Relaxed structures: Sr2OPo

Shear strain was applied to Sr2OPo between [001] and [110]. The strain is the decrease of the right angle between them, in hundredths of a radian. Indices refer to the conventional cell of the ordered crystal (P4/nmm). Only the atoms relaxed in the strained cells.

Sr2OPo (P4/nmm), relaxed in mBEEF (VASP):
{"group": "P4/nmm", "origin": 2, "cell": {"a": 4.866, "c": 9.734}, "sites": [["O", "2c", 0.25, 0.25, 0.9204], ["Po", "2c", 0.25, 0.25, 0.3104], ["Sr", "2a", 0.25, 0.75, 0], ["Sr", "2c", 0.25, 0.25, 0.6761]]}

Sr2OPo (P4/nmm), +1.5% shear strain between [001] and [110], relaxed in r2SCAN (our DFT code):
{"group": "C2/m", "cell": {"a": 6.843, "b": 6.842, "c": 9.655, "beta": 90.86}, "sites": [["O", "4i", 0.2497, 0, 0.0799], ["Po", "4i", 0.2484, 0, 0.6916], ["Sr", "4g", 0, 0.2507, 0], ["Sr", "4i", 0.2477, 0.5, 0.6751]]}

Sr2OPo (P4/nmm), +1.5% shear strain between [001] and [110], relaxed in PBEsol (our DFT code):
{"group": "C2/m", "cell": {"a": 6.774, "b": 6.774, "c": 9.527, "beta": 90.86}, "sites": [["O", "4i", 0.2498, 0, 0.0804], ["Po", "4i", 0.2481, 0, 0.6928], ["Sr", "4g", 0, 0.2506, 0], ["Sr", "4i", 0.2474, 0.5, 0.674]]}

Sr2OPo (P4/nmm), +1.5% shear strain between [001] and [110], relaxed in mBEEF (VASP):
{"group": "C2/m", "cell": {"a": 6.883, "b": 6.883, "c": 9.735, "beta": 90.86}, "sites": [["O", "4i", 0.2499, 0, 0.0795], ["Po", "4i", 0.248, 0, 0.6896], ["Sr", "4g", 0, 0.2506, 0], ["Sr", "4i", 0.2473, 0.5, 0.6761]]}

Sr2OPo (P4/nmm), +3% shear strain between [001] and [110], relaxed in r2SCAN (our DFT code):
{"group": "C2/m", "cell": {"a": 6.843, "b": 6.842, "c": 9.656, "beta": 91.72}, "sites": [["O", "4i", 0.2493, 0, 0.0799], ["Po", "4i", 0.2469, 0, 0.6915], ["Sr", "4g", 0, 0.2514, 0], ["Sr", "4i", 0.2455, 0.5, 0.6751]]}

Sr2OPo (P4/nmm), +3% shear strain between [001] and [110], relaxed in PBEsol (our DFT code):
{"group": "C2/m", "cell": {"a": 6.774, "b": 6.774, "c": 9.528, "beta": 91.72}, "sites": [["O", "4i", 0.249, 0, 0.0804], ["Po", "4i", 0.2467, 0, 0.6927], ["Sr", "4g", 0, 0.2514, 0], ["Sr", "4i", 0.2455, 0.5, 0.674]]}

Sr2OPo (P4/nmm), +3% shear strain between [001] and [110], relaxed in mBEEF (VASP):
{"group": "C2/m", "cell": {"a": 6.883, "b": 6.883, "c": 9.736, "beta": 91.72}, "sites": [["O", "4i", 0.2496, 0, 0.0795], ["Po", "4i", 0.2463, 0, 0.6895], ["Sr", "4g", 0, 0.2512, 0], ["Sr", "4i", 0.2449, 0.5, 0.6761]]}

Sr2OPo (P4/nmm), +4.5% shear strain between [001] and [110], relaxed in r2SCAN (our DFT code):
{"group": "C2/m", "cell": {"a": 6.844, "b": 6.842, "c": 9.657, "beta": 92.58}, "sites": [["O", "4i", 0.2492, 0, 0.0799], ["Po", "4i", 0.2452, 0, 0.6913], ["Sr", "4g", 0, 0.2521, 0], ["Sr", "4i", 0.2431, 0.5, 0.6751]]}

Sr2OPo (P4/nmm), +4.5% shear strain between [001] and [110], relaxed in PBEsol (our DFT code):
{"group": "C2/m", "cell": {"a": 6.775, "b": 6.774, "c": 9.529, "beta": 92.58}, "sites": [["O", "4i", 0.2493, 0, 0.0803], ["Po", "4i", 0.2444, 0, 0.6925], ["Sr", "4g", 0, 0.2519, 0], ["Sr", "4i", 0.2422, 0.5, 0.674]]}

Sr2OPo (P4/nmm), +4.5% shear strain between [001] and [110], relaxed in mBEEF (VASP):
{"group": "C2/m", "cell": {"a": 6.884, "b": 6.883, "c": 9.738, "beta": 92.58}, "sites": [["O", "4i", 0.2493, 0, 0.0795], ["Po", "4i", 0.2448, 0, 0.6894], ["Sr", "4g", 0, 0.2519, 0], ["Sr", "4i", 0.2426, 0.5, 0.6761]]}
